Relaxed surfaces of SnAl7Cu24 (Imm2)

Miller indices refer to the conventional cell with roughly a = 8.4 Å, b = 10.4 Å, c = 9.0 Å. A slab's termination, or an adsorbate's site, needn't be the most stable one. Unless it was free, the lattice is the bulk crystal's, which may come from another functional.

A (001) slab (21 Al, 72 Cu and 3 Sn atoms), relaxed in r2SCAN with the first 32 atoms held:
96
Lattice="8.4177 0 0 0 10.3616 0 0 0 26.4102" pbc="T T F"
Cu 2.104 1.286 11.677
Cu 6.314 1.286 11.677
Cu 2.053 3.858 11.651
Cu 6.364 3.858 11.651
Cu 2.053 6.503 11.651
Cu 6.364 6.503 11.651
Cu 2.104 9.076 11.677
Cu 6.314 9.076 11.677
Al 4.209 0 12.426
Cu 4.209 2.526 12.423
Cu 0 2.596 12.441
Al 0 5.181 12.431
Sn 4.209 5.181 12.442
Cu 0 7.766 12.441
Cu 4.209 7.835 12.423
Al 0 0 12.452
Cu 2.107 0 13.94
Cu 6.311 0 13.94
Al 2.106 2.589 13.929
Al 6.312 2.589 13.929
Al 2.106 7.773 13.929
Al 6.312 7.773 13.929
Cu 2.053 5.181 13.98
Cu 6.365 5.181 13.98
Cu 0 1.332 14.654
Cu 4.209 1.293 14.684
Cu 0 3.881 14.692
Cu 0 6.481 14.692
Cu 0 9.03 14.654
Cu 4.209 9.069 14.684
Cu 4.209 3.85 14.759
Cu 4.209 6.511 14.759
Cu 2.185 1.358 7.309
Cu 6.233 1.358 7.309
Cu 2.114 3.894 7.338
Cu 6.304 3.894 7.338
Cu 2.114 6.468 7.338
Cu 6.304 6.468 7.338
Cu 2.185 9.004 7.309
Cu 6.233 9.004 7.309
Sn 0 0 7.489
Al 0 5.181 7.845
Al 4.209 0 7.861
Cu 0 2.64 7.898
Cu 4.209 2.607 7.905
Al 4.209 5.181 7.863
Cu 0 7.722 7.898
Cu 4.209 7.755 7.905
Cu 2.11 0 9.492
Cu 6.308 0 9.492
Al 2.098 2.584 9.456
Al 6.32 2.584 9.456
Cu 2.105 5.181 9.504
Cu 6.313 5.181 9.504
Al 2.098 7.777 9.456
Al 6.32 7.777 9.456
Cu 4.209 3.85 10.14
Cu 4.209 6.512 10.14
Cu 0 1.281 10.177
Cu 4.209 1.281 10.179
Cu 0 3.886 10.172
Cu 0 6.476 10.172
Cu 0 9.081 10.177
Cu 4.209 9.081 10.179
Cu 2.151 1.327 16.174
Cu 6.266 1.327 16.174
Cu 2.106 3.885 16.199
Cu 6.312 3.885 16.199
Cu 2.106 6.476 16.199
Cu 6.312 6.476 16.199
Cu 2.151 9.035 16.174
Cu 6.266 9.035 16.174
Sn 0 0 16.95
Al 4.209 0 16.931
Cu 0 2.644 16.878
Cu 4.209 2.586 16.906
Al 0 5.181 16.921
Al 4.209 5.181 16.937
Cu 0 7.718 16.878
Cu 4.209 7.775 16.906
Al 2.107 2.6 18.546
Al 6.311 2.6 18.546
Cu 2.099 5.181 18.48
Cu 6.318 5.181 18.48
Al 2.107 7.761 18.546
Al 6.311 7.761 18.546
Cu 2.141 0 18.567
Cu 6.277 0 18.567
Cu 4.209 1.298 19.06
Cu 0 3.905 19.062
Cu 4.209 3.908 19.058
Cu 0 6.457 19.062
Cu 4.209 6.453 19.058
Cu 4.209 9.064 19.06
Cu 0 1.341 19.174
Cu 0 9.021 19.174

A (001) slab (21 Al, 72 Cu and 3 Sn atoms), relaxed in r2SCAN with the first 32 atoms held:
96
Lattice="8.4177 0 0 0 10.3616 0 0 0 26.3361" pbc="T T F"
Cu 2.156 0 11.702
Cu 6.262 0 11.702
Al 2.103 2.592 11.651
Al 6.315 2.592 11.651
Cu 2.102 5.181 11.662
Cu 6.315 5.181 11.662
Al 2.103 7.77 11.651
Al 6.315 7.77 11.651
Cu 4.209 1.3 12.414
Cu 4.209 3.849 12.375
Cu 0 3.888 12.406
Cu 0 6.473 12.406
Cu 4.209 6.513 12.375
Cu 4.209 9.062 12.414
Cu 0 1.33 12.481
Cu 0 9.031 12.481
Cu 2.104 1.286 13.91
Cu 6.314 1.286 13.91
Cu 2.053 3.858 13.884
Cu 6.364 3.858 13.884
Cu 2.053 6.503 13.884
Cu 6.364 6.503 13.884
Cu 2.104 9.076 13.91
Cu 6.314 9.076 13.91
Al 0 0 14.685
Al 4.209 0 14.659
Cu 4.209 2.526 14.656
Cu 0 2.596 14.674
Al 0 5.181 14.664
Sn 4.209 5.181 14.675
Cu 0 7.766 14.674
Cu 4.209 7.835 14.656
Cu 2.103 0 7.317
Cu 6.315 0 7.317
Al 2.117 2.605 7.256
Al 6.301 2.605 7.256
Cu 2.111 5.181 7.319
Cu 6.306 5.181 7.319
Al 2.117 7.757 7.256
Al 6.301 7.757 7.256
Cu 0 1.346 7.786
Cu 0 9.016 7.786
Cu 4.209 1.303 7.875
Cu 0 3.889 7.866
Cu 4.209 3.881 7.888
Cu 0 6.472 7.866
Cu 4.209 6.481 7.888
Cu 4.209 9.059 7.875
Cu 2.161 1.329 9.429
Cu 6.257 1.329 9.429
Cu 2.109 3.894 9.446
Cu 6.309 3.894 9.446
Cu 2.109 6.467 9.446
Cu 6.309 6.467 9.446
Cu 2.161 9.033 9.429
Cu 6.257 9.033 9.429
Sn 0 0 10.129
Cu 4.209 2.599 10.142
Cu 0 2.652 10.127
Al 0 5.181 10.137
Cu 0 7.709 10.127
Cu 4.209 7.762 10.142
Al 4.209 0 10.151
Al 4.209 5.181 10.154
Cu 2.105 0 16.196
Cu 6.313 0 16.196
Al 2.099 2.584 16.171
Al 6.318 2.584 16.171
Cu 2.052 5.181 16.221
Cu 6.366 5.181 16.221
Al 2.099 7.778 16.171
Al 6.318 7.778 16.171
Cu 0 1.286 16.893
Cu 4.209 1.293 16.871
Cu 0 3.873 16.874
Cu 4.209 3.853 16.941
Cu 0 6.489 16.874
Cu 4.209 6.508 16.941
Cu 0 9.076 16.893
Cu 4.209 9.068 16.871
Cu 2.13 1.31 18.422
Cu 6.288 1.31 18.422
Cu 2.11 3.896 18.443
Cu 6.307 3.896 18.443
Cu 2.11 6.465 18.443
Cu 6.307 6.465 18.443
Cu 2.13 9.052 18.422
Cu 6.288 9.052 18.422
Al 4.209 0 19.042
Cu 0 2.645 19.014
Cu 4.209 2.582 19.03
Al 0 5.181 19.04
Cu 0 7.716 19.014
Cu 4.209 7.78 19.03
Al 4.209 5.181 19.087
Sn 0 0 19.366

A (100) slab (21 Al, 72 Cu and 3 Sn atoms), relaxed in r2SCAN with the first 32 atoms held:
96
Lattice="9.022 0 0 0 10.3616 0 0 0 24.8539" pbc="T T F"
Cu 3.729 3.858 11.35
Cu 6.058 5.181 11.349
Cu 3.729 6.503 11.35
Cu 6.018 0 11.403
Cu 3.755 1.286 11.4
Al 1.496 2.592 11.399
Al 6.007 2.589 11.402
Cu 8.266 3.895 11.401
Cu 1.507 5.181 11.399
Cu 8.266 6.467 11.401
Al 1.496 7.77 11.399
Al 6.007 7.773 11.402
Cu 3.755 9.076 11.4
Cu 1.547 0 11.452
Cu 8.24 1.322 11.452
Cu 8.24 9.039 11.452
Al 4.504 0 13.505
Al 9.02 0 13.505
Cu 2.259 1.3 13.505
Cu 6.762 1.293 13.505
Cu 4.501 2.526 13.505
Cu 0.008 2.585 13.505
Cu 2.221 3.849 13.505
Cu 6.837 3.85 13.505
Al 0.019 5.181 13.505
Sn 4.52 5.181 13.505
Cu 2.221 6.513 13.505
Cu 6.837 6.511 13.505
Cu 0.008 7.777 13.505
Cu 4.501 7.835 13.505
Cu 2.259 9.062 13.505
Cu 6.762 9.069 13.505
Cu 1.553 0 7.121
Cu 8.224 1.349 7.131
Al 1.477 2.598 7.121
Al 5.981 2.6 7.112
Al 1.477 7.764 7.121
Al 5.981 7.761 7.112
Cu 8.224 9.013 7.131
Cu 5.994 0 7.206
Cu 3.756 1.301 7.217
Cu 3.744 3.888 7.225
Cu 8.25 3.895 7.217
Cu 1.49 5.181 7.229
Cu 5.993 5.181 7.226
Cu 3.744 6.474 7.225
Cu 8.25 6.466 7.217
Cu 3.756 9.061 7.217
Al 4.52 0 9.296
Sn 9.019 0 9.265
Cu 2.313 1.335 9.292
Cu 6.724 1.343 9.288
Cu 4.52 2.598 9.313
Cu 9.018 2.651 9.323
Cu 2.248 3.877 9.29
Cu 6.76 3.877 9.29
Al 4.497 5.181 9.285
Al 9.006 5.181 9.291
Cu 2.248 6.485 9.29
Cu 6.76 6.484 9.29
Cu 9.018 7.711 9.323
Cu 4.52 7.763 9.313
Cu 2.313 9.026 9.292
Cu 6.724 9.018 9.288
Cu 1.493 0 15.586
Cu 6.018 0 15.58
Cu 3.756 1.277 15.598
Cu 8.276 1.275 15.611
Al 1.505 2.587 15.607
Al 6.032 2.58 15.609
Cu 8.279 3.895 15.606
Cu 1.507 5.181 15.574
Cu 6.06 5.181 15.636
Cu 8.279 6.466 15.606
Al 1.505 7.775 15.607
Al 6.032 7.782 15.609
Cu 3.756 9.085 15.598
Cu 8.276 9.087 15.611
Cu 3.747 3.868 15.664
Cu 3.747 6.494 15.664
Al 4.549 0 17.743
Cu 2.324 1.319 17.673
Cu 6.751 1.315 17.678
Cu 0.02 2.646 17.675
Cu 4.544 2.59 17.682
Cu 2.272 3.898 17.677
Cu 6.779 3.885 17.68
Cu 2.272 6.464 17.677
Cu 6.779 6.476 17.68
Cu 0.02 7.716 17.675
Cu 4.544 7.772 17.682
Cu 2.324 9.042 17.673
Cu 6.751 9.046 17.678
Al 0.027 5.181 17.764
Al 4.546 5.181 17.796
Sn 0.034 0 18.124

A (011) slab (14 Al, 48 Cu and 2 Sn atoms), relaxed in r2SCAN with the first 24 atoms held:
64
Lattice="8.0563 0 0 -3.6587 7.1777 0 0 0 27.3171" pbc="T T F"
Cu -1.957 6.135 11.344
Cu 3.866 2.568 11.403
Cu 1.539 1.585 11.636
Cu 3.684 5.087 11.636
Cu 5.917 1.311 12.242
Cu 0.102 4.873 12.239
Al 3.603 0.259 12.52
Al 5.804 3.85 12.52
Al 2.198 3.589 13.093
Sn -3.653 7.174 13.101
Cu -0.162 2.627 13.373
Cu 1.983 6.129 13.373
Cu 4.3 2.302 13.944
Cu -1.501 5.855 13.975
Cu 1.993 1.308 14.261
Cu 4.137 4.808 14.261
Cu 6.344 1.049 14.83
Cu 0.541 4.605 14.798
Cu -1.828 3.589 15.082
Cu 0.37 7.177 15.082
Cu 2.628 3.326 15.652
Cu -3.212 6.904 15.722
Al 0.27 2.301 15.925
Al 2.47 5.892 15.925
Cu 5.141 1.786 7.377
Cu -0.711 5.371 7.367
Cu 2.917 0.685 7.623
Cu 5.113 4.268 7.623
Cu 7.181 0.536 8.06
Cu 1.327 4.123 8.078
Cu -0.95 3.048 8.298
Cu 1.251 6.64 8.298
Cu -2.438 6.429 8.832
Cu 3.418 2.842 8.858
Al 1.113 1.791 9.025
Al 3.308 5.373 9.025
Al -0.314 5.128 9.736
Al 5.537 1.544 9.751
Cu 3.194 0.518 10.028
Cu 5.387 4.097 10.028
Cu 7.646 0.251 10.493
Cu 1.78 3.845 10.557
Cu -0.557 2.807 10.831
Cu 1.644 6.399 10.831
Al 4.691 2.062 16.522
Al -1.147 5.639 16.515
Cu 2.36 1.022 16.747
Cu 4.559 4.611 16.747
Cu 6.802 0.768 17.288
Cu 0.953 4.352 17.333
Cu -1.368 3.31 17.569
Cu 0.827 6.893 17.569
Cu 3.012 3.091 18.214
Cu -2.848 6.681 18.27
Cu 0.705 2.017 18.494
Cu 2.921 5.633 18.494
Cu 5.069 1.83 19.05
Cu -0.792 5.421 19.045
Al 2.791 0.762 19.215
Al 4.986 4.345 19.215
Al 7.113 0.578 19.771
Cu -1.046 3.048 19.981
Cu 1.207 6.725 19.981
Sn 1.324 4.125 20.092

A (031) slab (28 Al, 96 Cu and 4 Sn atoms), relaxed in r2SCAN with the first 47 atoms held:
128
Lattice="8.4177 0 0 -4.2089 14.4908 0 0 0 27.2833" pbc="T T F"
Cu -2.105 9.112 11.299
Cu 2.105 9.112 11.299
Cu 0 2.648 11.57
Cu 4.209 2.574 11.574
Al 2.106 6.536 11.711
Al 6.312 6.536 11.711
Sn 0 0.009 11.984
Al 0 14.489 11.98
Cu 2.104 3.967 12.123
Cu 6.314 3.967 12.123
Cu 0 11.918 12.38
Cu 4.209 11.876 12.406
Cu 2.156 1.445 12.534
Cu 6.262 1.445 12.534
Cu 0 9.365 12.724
Cu 4.209 9.357 12.795
Cu -2.053 13.288 12.936
Cu 2.053 13.288 12.936
Cu 0 6.763 13.144
Cu 4.209 6.777 13.191
Al -2.103 10.75 13.321
Al 2.103 10.75 13.321
Al 0 4.231 13.601
Al 4.209 4.206 13.591
Cu -2.155 8.168 13.692
Cu 2.155 8.168 13.692
Cu 4.209 1.645 14.003
Cu 0 1.697 14.055
Cu 2.107 5.62 14.132
Cu 6.311 5.62 14.132
Cu 0 13.574 14.398
Cu 2.104 3.047 14.524
Cu 6.314 3.047 14.524
Cu 4.209 13.532 14.456
Cu 4.209 11 14.8
Cu 0 11.074 14.796
Al 2.103 0.471 14.937
Al 6.315 0.471 14.937
Sn 0 8.434 15.21
Al 4.209 8.424 15.206
Cu -2.104 12.392 15.348
Cu 2.104 12.392 15.348
Cu 0 5.81 15.632
Cu 4.209 5.853 15.606
Cu -2.156 9.87 15.76
Cu 2.156 9.87 15.76
Cu 4.209 3.3 15.95
Al -0.001 1.893 7.275
Al 4.208 1.854 7.298
Cu 0 13.812 7.741
Cu 4.209 13.814 7.702
Cu 2.107 3.185 7.757
Cu 6.31 3.185 7.757
Cu 2.102 0.678 8.023
Cu 6.316 0.677 8.023
Cu 0 11.233 8.085
Cu 4.209 11.231 8.069
Sn 4.209 6.097 8.432
Al -2.099 12.604 8.353
Al 2.1 12.604 8.351
Cu 0 8.694 8.499
Cu 4.209 8.747 8.48
Al 0 6.137 8.839
Cu -2.102 10.063 8.876
Cu 2.102 10.064 8.876
Cu 0 3.607 9.126
Cu 4.209 3.553 9.15
Cu -2.082 7.526 9.294
Cu 2.082 7.526 9.294
Cu 0.001 0.981 9.566
Cu 4.209 0.964 9.636
Cu 2.09 4.934 9.665
Cu 6.327 4.934 9.664
Cu 4.209 12.833 9.961
Cu 0 12.864 10.027
Al 2.103 2.366 10.093
Al 6.315 2.366 10.092
Al 0 10.294 10.371
Al 4.209 10.284 10.387
Cu -2.06 14.247 10.431
Cu 2.061 14.247 10.431
Cu 0 7.722 10.832
Cu 4.209 7.716 10.832
Cu -2.107 11.719 10.891
Cu 2.107 11.719 10.891
Cu 0 5.141 11.186
Cu 4.209 5.146 11.161
Cu 0 3.27 16.032
Cu 2.162 7.243 16.136
Cu 6.257 7.244 16.137
Cu 0 0.735 16.434
Cu 4.209 0.763 16.45
Al 2.108 4.685 16.531
Al 6.31 4.684 16.531
Al 4.209 12.632 16.834
Al 0 12.671 16.833
Cu 2.104 2.105 16.892
Cu 6.313 2.104 16.892
Cu 0 10.142 17.225
Cu 4.208 10.055 17.196
Cu -2.105 14.034 17.296
Cu 2.105 14.034 17.296
Cu 4.209 7.457 17.688
Cu -2.11 11.458 17.662
Cu 2.11 11.458 17.662
Cu 0 7.427 17.755
Cu -0.001 4.916 18.043
Cu 4.208 4.941 18.026
Al -2.107 8.821 18.222
Al 2.106 8.821 18.222
Cu 2.103 6.256 18.446
Cu 6.315 6.256 18.445
Al -0.001 2.35 18.523
Cu 2.022 3.775 18.842
Cu 6.393 3.774 18.842
Sn 4.208 2.416 18.896
Cu -0.001 14.236 18.887
Cu 4.208 14.254 18.852
Cu 2.028 1.099 19.21
Cu 6.387 1.098 19.209
Cu 4.208 11.72 19.244
Cu -0.001 11.742 19.269
Cu 0 9.271 19.52
Cu 4.208 9.261 19.534
Al -2.117 13.078 19.652
Al 2.116 13.078 19.652
Cu -2.104 10.568 19.965
Cu 2.103 10.568 19.966

A (121) slab (21 Al, 72 Cu and 3 Sn atoms), relaxed in r2SCAN with the first 32 atoms held:
96
Lattice="8.0563 0 0 0.6541 12.3218 0 0 0 24.59" pbc="T T F"
Cu 4.338 7.276 11.104
Cu 4.029 1.098 11.167
Al 6.128 2.635 11.16
Cu 8.233 4.178 11.153
Cu 2.269 5.725 11.162
Al 6.458 8.795 11.158
Cu 8.548 10.285 11.193
Cu 2.647 11.876 11.205
Cu 4.626 4.683 11.448
Cu 6.753 6.24 11.438
Cu 6.344 0.083 11.536
Cu 0.447 1.68 11.55
Al 2.537 3.182 11.5
Cu 0.756 7.786 11.488
Al 2.852 9.329 11.491
Cu 4.954 10.872 11.49
Cu 2.375 1.186 13.134
Cu 4.47 2.73 13.146
Cu 6.59 4.211 13.133
Al 0.599 5.805 13.138
Cu 2.637 7.366 13.127
Cu 4.792 8.957 13.138
Cu 6.882 10.428 13.149
Al 0.924 11.966 13.141
Al 4.721 0.172 13.47
Cu 6.816 1.714 13.474
Cu 0.861 3.263 13.481
Cu 2.913 4.774 13.486
Sn 5.057 6.344 13.478
Cu 7.21 7.926 13.478
Cu 1.195 9.424 13.473
Cu 3.282 10.961 13.479
Cu 7.38 0.967 7.184
Al 1.457 2.428 7.209
Al 1.79 8.574 7.202
Cu 3.522 3.989 7.293
Cu 5.657 5.543 7.319
Cu 7.742 7.069 7.308
Cu 3.867 10.132 7.278
Cu 5.994 11.701 7.305
Cu 8.302 10.629 7.447
Cu 2.373 12.216 7.438
Cu 3.763 1.469 7.549
Al 5.857 3.015 7.461
Cu 7.977 4.534 7.544
Al 6.198 9.161 7.485
Cu 1.997 6.068 7.554
Cu 4.097 7.627 7.575
Al 4.252 11.813 9.148
Cu 5.653 1.058 9.157
Cu 7.801 2.623 9.167
Cu 1.833 4.086 9.173
Al 3.926 5.649 9.157
Cu 6.033 7.192 9.166
Cu 8.139 8.727 9.183
Cu 2.193 10.193 9.152
Cu 4.201 3.082 9.543
Al 0.348 6.14 9.513
Cu 4.522 9.24 9.547
Sn 0.669 12.308 9.49
Cu 2.147 1.59 9.572
Cu 6.292 4.612 9.552
Cu 2.42 7.707 9.56
Cu 6.574 10.747 9.567
Cu 0.703 1.252 15.101
Al 2.781 2.812 15.102
Cu 4.89 4.302 15.104
Cu 7.046 5.89 15.123
Cu 1.027 7.424 15.077
Al 3.108 8.998 15.115
Cu 5.221 10.526 15.067
Cu 7.323 12.062 15.081
Cu 3.039 0.246 15.436
Cu 5.157 1.782 15.443
Al 7.268 3.317 15.47
Cu 1.297 4.887 15.468
Cu 3.332 6.409 15.493
Cu 5.506 7.988 15.505
Al 7.596 9.497 15.472
Cu 1.623 11.065 15.466
Cu 7.057 1.352 17.044
Cu 1.141 2.939 17.068
Cu 3.224 4.455 17.076
Cu 7.426 7.517 17.076
Cu 1.463 9.061 17.081
Cu 3.56 10.568 17.071
Al 5.63 12.127 17.1
Al 5.325 5.976 17.161
Cu 3.502 1.946 17.315
Cu 5.559 3.449 17.326
Cu 3.775 8.057 17.329
Cu 5.865 9.606 17.329
Cu 7.936 11.125 17.343
Cu 7.659 4.992 17.354
Al 1.668 6.544 17.425
Sn 1.377 0.347 17.783
